Relaxed structures: Pt3In2 with Zn on 2 of 8 In sites

The cell and atoms relaxed within their starting symmetry. The learned potential PET-MAD chose the sites of any additives.

The crystal (In6Pt12Zn2), relaxed in r2SCAN:
{"group": "P6_3/mmc", "cell": {"a": 5.583, "c": 13.548}, "sites": [["In", "2c", "1/3", "2/3", 0.25], ["In", "4f", "1/3", "2/3", 0.5834], ["Pt", "12k", 0.1639, 0.3278, 0.0935], ["Zn", "2b", 0, 0, 0.25]]}
